Relaxed structures from a DFT study of C on O's site next to a vacancy of O in HfO2 (P21/c); on the O site with 4 Hf at a mean 2.20 Å and the O site with 3 Hf at a mean 2.08 Å

They can include metastable forms, forms that only their symmetry keeps from distorting, and reference structures, such as a clean host or a free molecule. Many lattices were held, and may come from another functional. Learned potentials proposed many of the starting structures, and made any amorphous part.

A supercell with the defect (1 C, 48 Hf and 94 O atoms, charge -1, net moment 1 μB), relaxed in HSE06:
143
Lattice="-4.2489 10.3633 -5.2169 4.2489 10.3633 5.2169 11.0918 -5.1816 -5.2374" pbc="T T T"
Hf 7.669 5.349 -9.007
O 6.144 6.505 -7.977
O 6.628 3.842 -7.671
O 6.648 9.023 -7.738
O 8.505 11.304 -7.068
O 8.496 0.877 -7.045
O 3.353 6.056 -7.038
O 8.468 6.053 -7.033
Hf 5.075 4.969 -6.758
Hf 5.065 10.129 -6.771
Hf 7.304 2.365 -6.305
Hf 7.31 7.542 -6.336
Hf 2.176 7.551 -6.311
O 9.007 -1.707 -6.039
O 3.9 3.479 -6.016
O 9.014 3.461 -6.028
O -1.208 8.637 -6.04
O 3.899 8.638 -6.036
O 9.009 8.658 -6.027
O 10.838 -3.787 -5.394
O 10.844 1.279 -5.357
O 5.737 6.442 -5.352
O 5.714 11.616 -5.359
O 5.731 1.255 -5.333
O 0.625 6.434 -5.338
O 10.847 6.427 -5.346
O 10.826 11.517 -5.308
O 0.617 11.615 -5.335
O 6.208 3.927 -5.093
O 1.098 9.104 -5.111
O 6.211 9.116 -5.132
O 8.04 12.093 -4.512
O 8.041 1.718 -4.422
O 2.94 6.895 -4.435
O 8.037 6.907 -4.429
O -2.174 12.062 -4.447
O 2.927 12.079 -4.425
Hf 9.772 -2.372 -4.164
Hf 9.758 2.807 -4.158
Hf -0.494 7.988 -4.151
Hf 4.655 7.991 -4.157
Hf 9.765 7.98 -4.15
Hf 4.646 2.814 -4.138
Hf -0.481 13.166 -4.132
Hf 4.636 13.177 -4.142
Hf 9.791 13.159 -4.084
Hf 6.86 0.215 -3.699
Hf 11.993 0.229 -3.723
Hf 1.756 5.404 -3.702
Hf 6.871 5.4 -3.705
Hf 11.983 5.372 -3.686
Hf 1.745 10.573 -3.698
Hf 6.887 10.59 -3.726
Hf 11.991 10.567 -3.719
Hf 6.874 15.756 -3.701
O 8.581 -0.864 -3.428
O 3.469 4.308 -3.404
O 8.586 4.314 -3.425
O -1.655 9.485 -3.412
O 3.466 9.481 -3.423
O 8.595 9.501 -3.431
O 8.54 14.643 -3.404
O 3.463 14.673 -3.427
O 5.314 11.698 -2.751
O 5.305 1.345 -2.726
O 10.406 1.319 -2.748
O 0.192 6.517 -2.73
O 5.306 6.523 -2.736
O 10.415 6.501 -2.742
O 0.188 11.696 -2.721
O 10.449 11.674 -2.701
O 5.294 16.881 -2.733
O 5.782 -1.335 -2.505
O 10.881 3.829 -2.504
O 0.676 3.853 -2.506
O 5.78 3.857 -2.49
O 0.662 9.034 -2.501
O 5.791 9.033 -2.533
O 10.889 9.012 -2.508
O 0.656 14.203 -2.487
O 5.763 14.214 -2.51
O 7.633 11.262 -1.853
O 2.519 0.89 -1.847
O 7.604 0.869 -1.814
O 12.685 5.997 -1.771
O 2.512 6.079 -1.831
O 7.612 6.051 -1.818
O 2.507 11.239 -1.828
O 2.479 16.39 -1.815
Hf 4.223 10.15 -1.554
Hf 4.205 -0.224 -1.533
Hf -0.892 4.968 -1.528
Hf 4.22 4.977 -1.525
Hf 9.325 4.966 -1.537
Hf 9.337 10.146 -1.541
Hf -0.927 10.151 -1.54
Hf -0.891 15.326 -1.515
Hf 4.18 15.344 -1.536
Hf 11.482 2.335 -1.111
Hf 1.349 2.387 -1.093
Hf 6.427 2.376 -1.084
Hf 11.557 7.546 -1.091
Hf 1.32 7.566 -1.093
Hf 6.438 7.563 -1.101
Hf 1.316 12.721 -1.077
Hf 6.442 12.753 -1.105
Hf 1.221 18.007 -1.044
O 3.043 3.491 -0.792
O 8.151 3.459 -0.814
O 8.154 8.645 -0.825
O 3.021 8.685 -0.784
O 3.037 13.808 -0.802
O 4.872 6.448 -0.12
O 9.976 6.436 -0.128
O 4.883 11.62 -0.142
O 5.358 9.112 0.05
C 0.044 19.464 0.018
O 5.345 3.926 0.119
O 10.46 3.92 0.094
O 0.242 3.971 0.103
O 0.233 9.104 0.122
O 10.458 9.108 0.101
O 0.256 14.234 0.126
O 5.349 14.288 0.105
O 2.083 6.875 0.761
O 7.176 6.91 0.788
O 12.282 6.917 0.8
O 2.095 12.024 0.809
O 7.192 12.089 0.765
O 2.08 17.231 0.79
Hf 3.791 7.991 1.073
Hf 8.899 7.984 1.069
Hf 3.792 13.171 1.067
Hf 6.001 5.416 1.548
Hf 6.026 10.57 1.485
O 2.589 4.296 1.818
O 7.75 9.51 1.774
O 2.61 14.648 1.81
O 2.543 9.377 1.912
O 4.407 6.527 2.502
O 4.469 11.704 2.468
O 4.968 9.047 2.59
Hf 3.438 10.216 3.661
